Relaxed structures: P6/mmm YB2(10-11) on P63/mmc TaS2(0001)

3 cells of YB2(10-11) on 5 of TaS2(0001), with [1-210] along [11-20]; the film is strained by +0.8% and −0.1% in the plane and +0.0% along its normal. The learned potential PET-MAD placed the film on the substrate, for up to three pairs of terminations. DFT then relaxed up to 6 Å on each side of the interface, with the rest of the substrate held and the rest of the film rigid, and the same atoms of each slab alone.

The interface (36 B, 20 S, 10 Ta and 18 Y atoms), relaxed in r2SCAN+rVV10:
84
Lattice="3.322 0 0 -1.661 14.3845 0 0 0 36" pbc="T T F"
S -0.005 1.924 6.504
S 1.656 4.801 6.504
S -0.005 7.677 6.504
S 1.656 10.554 6.504
S -0.005 13.431 6.504
Ta 3.319 0.008 8.063
Ta 1.658 2.885 8.063
Ta -0.003 5.761 8.063
Ta 1.658 8.638 8.063
Ta -0.003 11.515 8.063
S -0.001 1.929 9.609
S 1.66 4.806 9.609
S -0.001 7.683 9.609
S 1.66 10.559 9.609
S -0.001 13.436 9.609
S -0.099 3.797 12.527
S 1.785 6.676 12.479
S 0.088 9.668 12.458
S 1.534 12.576 12.671
S 1.466 0.895 12.757
Ta 1.8 8.609 13.939
Ta 0.116 5.772 14.009
Ta 1.514 2.897 14.104
Ta -0.106 11.544 14.101
Ta 3.107 0.003 14.341
S 0.168 9.541 15.454
S -0.168 3.924 15.58
S 1.963 6.752 15.685
S 1.462 12.294 15.823
S 1.36 1.129 15.919
Y 1.14 4.66 17.736
B -0.798 6.939 17.661
B 1.156 11.793 17.745
B 1.205 2.004 17.786
Y 1.2 14.283 17.844
Y -0.707 9.52 17.874
B 2.815 2.542 18.386
B 0.954 7.433 18.363
B -0.514 12.241 18.459
B 2.792 3.702 19.784
B 0.979 8.514 19.823
B -0.52 13.332 19.866
Y -0.629 6.361 20.173
Y 1.103 11.177 20.21
Y 1.123 1.565 20.261
B 1.089 4.269 20.553
B -0.61 9.069 20.604
B 1.122 13.876 20.624
B 2.766 0.608 22.138
B 1.079 5.408 22.104
B -0.591 10.197 22.123
Y 2.747 3.293 22.496
Y 1.086 8.088 22.496
Y -0.575 12.883 22.496
B 1.085 1.18 22.882
B -0.576 5.975 22.882
B 1.085 10.77 22.882
B 1.086 2.305 24.407
B -0.575 7.1 24.407
B 1.086 11.895 24.407
Y 2.747 0.193 24.792
Y 1.086 4.988 24.792
Y -0.575 9.783 24.792
B 2.747 2.882 25.167
B 1.086 7.677 25.167
B -0.575 12.472 25.167
B 2.746 4.006 26.742
B 1.085 8.8 26.742
B -0.576 13.595 26.742
Y 1.086 1.91 27.031
Y -0.575 6.704 27.031
Y 1.086 11.499 27.031
B 1.086 4.551 27.472
B -0.575 9.346 27.472
B 1.086 14.141 27.472
B 2.746 0.993 29.011
B 1.085 5.788 29.011
B -0.576 10.583 29.011
B 1.089 1.543 29.475
Y 2.747 3.672 29.507
B -0.572 6.338 29.475
Y 1.086 8.467 29.507
B 1.089 11.133 29.475
Y -0.575 13.261 29.507

The strained slab of P6/mmm YB2(10-11) alone (36 B and 18 Y atoms), relaxed in r2SCAN+rVV10:
54
Lattice="3.322 0 0 -1.661 14.3845 0 0 0 25.6" pbc="T T F"
B 1.078 2.021 7
Y 1.079 4.681 6.976
B -0.583 6.816 7
Y -0.582 9.476 6.976
B 1.078 11.611 7
Y 1.079 14.271 6.976
B 2.74 2.563 7.483
B 1.079 7.358 7.483
B -0.582 12.152 7.483
B 2.74 3.775 8.988
B 1.079 8.57 8.988
B -0.582 13.365 8.988
Y 1.079 1.592 9.419
Y -0.582 6.387 9.419
Y 1.079 11.182 9.419
B 1.079 4.305 9.733
B -0.582 9.1 9.733
B 1.079 13.895 9.733
B 2.739 0.621 11.282
B 1.078 5.415 11.282
B -0.583 10.21 11.282
Y 2.741 3.299 11.655
Y 1.08 8.094 11.655
Y -0.581 12.889 11.655
B 1.078 1.186 12.04
B -0.583 5.981 12.04
B 1.078 10.776 12.04
B 1.079 2.311 13.565
B -0.582 7.106 13.565
B 1.079 11.901 13.565
Y 2.741 0.199 13.95
Y 1.08 4.994 13.95
Y -0.581 9.789 13.95
B 2.741 2.888 14.325
B 1.08 7.683 14.325
B -0.581 12.478 14.325
B 2.739 4.012 15.901
B 1.078 8.806 15.901
B -0.583 13.601 15.901
Y 1.079 1.916 16.19
Y -0.582 6.71 16.19
Y 1.079 11.505 16.19
B 1.079 4.557 16.63
B -0.582 9.352 16.63
B 1.079 14.147 16.63
B 2.74 0.999 18.17
B 1.079 5.794 18.17
B -0.582 10.589 18.17
B 1.083 1.549 18.634
B -0.579 6.344 18.634
B 1.083 11.139 18.634
Y 2.74 3.678 18.665
Y 1.079 8.473 18.665
Y -0.582 13.267 18.665
